Relaxed crystal structures

Pr3Ni2B2N3 (I4/mmm), relaxed in r2SCAN:
{"group": "I4/mmm", "cell": {"a": 3.654, "c": 20.491}, "sites": [["Pr", "2a", 0, 0, 0], ["Pr", "4e", 0, 0, 0.3728], ["Ni", "4d", 0, 0.5, 0.25], ["B", "4e", 0, 0, 0.1938], ["N", "2b", 0, 0, 0.5], ["N", "4e", 0, 0, 0.1233]]}
